Relaxed surfaces of AgSO4 (C2/c)

Miller indices refer to the conventional cell with roughly a = 13.0 Å, b = 14.0 Å, c = 9.5 Å, beta = 131.4°. A slab's termination, or an adsorbate's site, needn't be the most stable one. Unless it was free, the lattice is the bulk crystal's, which may come from another functional.

A (001) slab (16 Ag, 64 O and 16 S atoms, net moment 0.1 μB), relaxed in r2SCAN:
96
Lattice="9.4753 0 0 -0.5339 9.4603 0 0 0 28.1519" pbc="T T F"
O 0.219 8.811 7.063
O 4.667 8.627 7.438
O 3.534 0.872 7.639
O 3.168 5.785 8.05
O 8.574 3.577 8.248
O 0.303 5.609 8.205
S -0.297 9.228 8.332
O 7.673 9.244 8.419
S 3.901 9.414 8.4
O 5.532 5.475 8.533
Ag 6.428 7.444 8.541
O 4.096 3.612 8.627
O 0.6 1.153 8.744
Ag 2.376 2.324 8.673
Ag 1.71 7.041 8.794
Ag 7.14 1.931 8.876
S 4.169 5.069 8.915
S -0.088 4.454 9.088
O 5.291 0.709 9.331
O 3.072 8.536 9.308
O 0.17 8.27 9.425
O 1.137 3.799 9.626
O 8.614 4.962 10.243
O 3.836 5.4 10.31
O 5.973 7.863 10.786
O 6.392 2.994 10.881
O 7.996 1.267 11.268
O 3.332 1.37 11.635
O 1.124 6.39 11.773
S 7.094 2.267 11.941
O 2.985 7.812 11.948
S 6.481 7.368 12.061
Ag 4.557 4.73 12.24
O 6.368 5.893 12.202
O 7.934 7.634 12.244
Ag -0.004 0.07 12.303
Ag -0.228 4.747 12.274
O 1.081 1.933 12.392
O 2.715 3.613 12.374
Ag 4.261 9.452 12.43
S 2.53 2.162 12.61
S 1.846 7.27 12.722
O 7.866 3.168 12.828
O 6.159 1.575 12.859
O 5.715 8.041 13.164
O 0.999 8.357 13.27
O 2.337 6.465 13.868
O 2.973 1.741 13.957
O 5.173 4.068 14.195
O 0.42 4.436 14.284
O 7.931 5.666 14.882
O 8.512 0.975 14.988
O 5.518 0.896 15.293
O 3.489 8.562 15.323
S 9.064 4.881 15.43
S 4.727 4.486 15.542
Ag 7.021 2.347 15.722
O 3.289 4.22 15.778
O 4.874 5.946 15.76
Ag 6.673 7.134 15.849
Ag 2.277 2.318 15.912
Ag 1.991 7.094 15.878
O 8.51 8.243 15.908
O 1.218 0.445 15.95
S 9.227 0.248 16.091
O 8.587 3.714 16.204
S 4.345 9.384 16.211
O 0.426 5.652 16.379
O 5.563 3.73 16.517
O 5.394 8.539 16.884
O 4.114 0.584 17.271
O 8.704 0.728 17.366
O 1.568 3 17.842
O 1.74 7.714 17.908
O 3.014 5.785 18.526
O 7.971 6.499 18.727
O 6.333 1.812 18.821
O 7.869 3.586 18.844
S 2.291 6.971 19.064
S 1.917 2.686 19.237
Ag 4.684 9.357 19.276
Ag -0.19 5.03 19.358
O 5.625 6.47 19.408
O 3.367 2.841 19.524
Ag 4.556 4.631 19.479
Ag 9.148 0.297 19.611
O 1.588 1.303 19.619
O 6.888 8.412 19.733
S 7.039 2.709 19.752
S 6.988 6.911 19.82
O 1.16 6.516 19.947
O 3.121 7.833 19.904
O 1.146 3.645 20.102
O 6.071 3.557 20.513
O 7.868 1.989 20.714
O 7.433 6.419 21.089

A (001) slab with CO added as an adsorbate (16 Ag, 1 C, 65 O and 16 S atoms, net moment 0.1 μB), relaxed in r2SCAN with the first 48 atoms held:
98
Lattice="9.4753 0 0 -0.5339 9.4603 0 0 0 28.1519" pbc="T T F"
O 0.219 8.811 5.813
O 4.667 8.627 6.188
O 3.534 0.872 6.389
O 3.168 5.785 6.8
O 8.574 3.577 6.998
O 0.303 5.609 6.955
S -0.297 9.228 7.082
S 3.901 9.414 7.15
O 7.673 9.244 7.169
O 5.532 5.475 7.283
Ag 6.428 7.444 7.291
Ag 2.376 2.324 7.423
O 4.096 3.612 7.377
O 0.6 1.153 7.494
Ag 1.71 7.041 7.544
Ag 7.14 1.931 7.626
S 4.169 5.069 7.665
S -0.088 4.454 7.838
O 5.291 0.709 8.081
O 3.072 8.536 8.058
O 0.17 8.27 8.175
O 1.137 3.799 8.376
O 8.614 4.962 8.993
O 3.836 5.4 9.06
O 5.973 7.863 9.536
O 6.392 2.994 9.631
O 7.996 1.267 10.018
O 3.332 1.37 10.385
O 1.124 6.39 10.523
S 7.094 2.267 10.691
O 2.985 7.812 10.698
S 6.481 7.368 10.811
Ag -0.228 4.747 11.024
Ag 4.557 4.73 10.99
O 6.368 5.893 10.952
O 7.934 7.634 10.994
Ag -0.004 0.07 11.053
O 1.081 1.933 11.142
O 2.715 3.613 11.124
Ag 4.261 9.452 11.18
S 2.53 2.162 11.36
S 1.846 7.27 11.472
O 6.159 1.575 11.609
O 7.866 3.168 11.578
O 5.715 8.041 11.914
O 0.999 8.357 12.02
O 2.337 6.465 12.618
O 2.973 1.741 12.707
O 5.187 4.077 12.947
O 0.406 4.437 13.041
O 7.957 5.731 13.635
O 8.518 0.982 13.876
O 5.525 0.917 14.058
O 3.487 8.586 14.056
S 9.068 4.916 14.185
S 4.714 4.519 14.278
Ag 7.002 2.384 14.536
O 3.269 4.258 14.481
O 4.86 5.982 14.471
Ag 2.296 2.342 14.642
Ag 2.006 7.112 14.623
Ag 6.667 7.156 14.631
O 1.245 0.456 14.779
O 8.514 8.265 14.836
S 9.261 0.265 14.949
O 8.564 3.775 14.979
S 4.332 9.405 14.96
O 0.456 5.672 15.124
O 5.523 3.78 15.286
O 5.363 8.552 15.65
O 4.085 0.606 16.006
O 8.776 0.795 16.246
O 1.597 3.036 16.547
O 1.745 7.723 16.659
O 3.037 5.794 17.255
O 7.914 6.36 17.383
O 6.297 1.76 17.597
O 7.867 3.484 17.571
S 2.286 6.953 17.803
S 1.97 2.664 17.922
Ag 4.619 9.355 18.038
Ag -0.195 4.935 18.06
Ag 9.305 0.126 18.233
O 1.717 1.242 18.228
O 3.415 2.842 18.209
Ag 4.589 4.622 18.196
O 5.619 6.472 18.218
O 6.929 8.39 18.266
S 7.035 2.648 18.52
S 7.017 6.898 18.483
O 1.146 6.462 18.656
O 3.086 7.818 18.675
O 1.162 3.546 18.826
O 6.091 3.545 19.259
O 7.859 1.929 19.471
O 7.541 6.535 19.77
C -0.07 8.829 20.128
O 0.298 8.572 21.155

A (110) slab (16 Ag, 64 O and 16 S atoms), relaxed in r2SCAN+rVV10 with the first 61 atoms held:
96
Lattice="9.4314 0 0 4.4289 8.2578 0 0 0 32.8072" pbc="T T F"
O 6.136 4.001 11.571
O 8.233 8.139 11.832
O 3.298 4.198 11.977
O 0.659 0.822 12.075
O 6.146 0.178 12.442
O 8.013 5.155 12.648
O 7.786 2.721 12.723
S 7.063 4.024 12.725
O 10.851 5.604 12.694
S 4.748 0.318 12.896
S 11.778 4.512 13.067
O 4.417 1.734 13.204
S 0.542 0.026 13.313
O 11.069 3.239 13.335
O 5.914 7.135 13.266
O 13.004 7.809 13.337
O 6.353 4.207 14.013
O 9.059 7.684 14.067
O 3.071 4.959 14.291
O 0.872 0.799 14.539
Ag 5.003 2.822 14.961
Ag 9.718 2.822 14.961
Ag 7.217 6.951 14.961
Ag 11.933 6.951 14.961
O 9.133 4.844 15.382
O 6.934 0.684 15.631
O 3.652 1.436 15.908
O 5.375 6.217 15.854
O 8.368 2.405 16.586
S 9.463 5.618 16.608
O 10.861 6.092 16.585
O 5.588 3.909 16.718
O 8.52 6.767 16.656
S 7.658 1.131 16.854
S 5.257 5.325 17.025
O 8.585 0.039 17.227
S 2.942 1.62 17.196
O 2.219 2.923 17.198
O 1.992 0.488 17.274
O 3.859 5.466 17.479
O 9.346 4.821 17.846
O 6.707 1.445 17.945
O 6.201 5.762 18.089
O 3.869 1.642 18.35
Ag 0.574 0.104 18.841
Ag 5.289 0.104 18.841
Ag 2.788 4.233 18.841
Ag 7.504 4.233 18.841
O 11.138 6.823 19.332
O 8.807 2.703 19.593
O 8.3 7.02 19.738
O 5.662 3.644 19.836
O 1.717 2.999 20.203
O 13.016 7.977 20.408
O 1.994 0.168 20.455
O 3.357 5.542 20.484
S 12.065 6.845 20.486
S 9.75 3.14 20.657
S 7.35 7.334 20.828
O 9.42 4.556 20.965
O 6.64 6.06 21.096
Ag 4.841 7.55 7.508
O 9.701 3.174 7.894
O 6.521 6.206 8.001
O 12.356 6.667 8.187
O 9.753 0.949 8.956
S 9.687 2.413 9.11
O 7.842 7.969 9.078
S 7.156 6.699 9.237
O 6.672 0.049 9.506
S 11.743 6.978 9.479
O 8.067 5.552 9.603
O 10.74 5.87 9.631
O 8.457 2.737 9.911
O 10.905 2.8 9.941
O 6.139 6.892 10.321
O 12.709 6.975 10.608
Ag 2.5 1.278 10.893
Ag 7.386 1.35 11.104
Ag 4.738 5.543 11.141
Ag 9.408 5.575 11.148
O 6.169 1.499 20.87
S 5.504 2.829 21.067
O 4.092 2.691 21.38
O 9.634 2.205 21.836
O 11.376 7.062 21.767
O 8.021 7.857 22.032
O 6.234 3.441 22.238
Ag 7.595 1.019 22.379
Ag 2.284 1.504 22.396
Ag 5.453 5.356 22.728
O 4.79 7.301 22.969
O 8.542 0.638 24.192
O 1.555 0.731 24.25
S 4.797 8.081 24.256
O 4.826 7.238 25.417
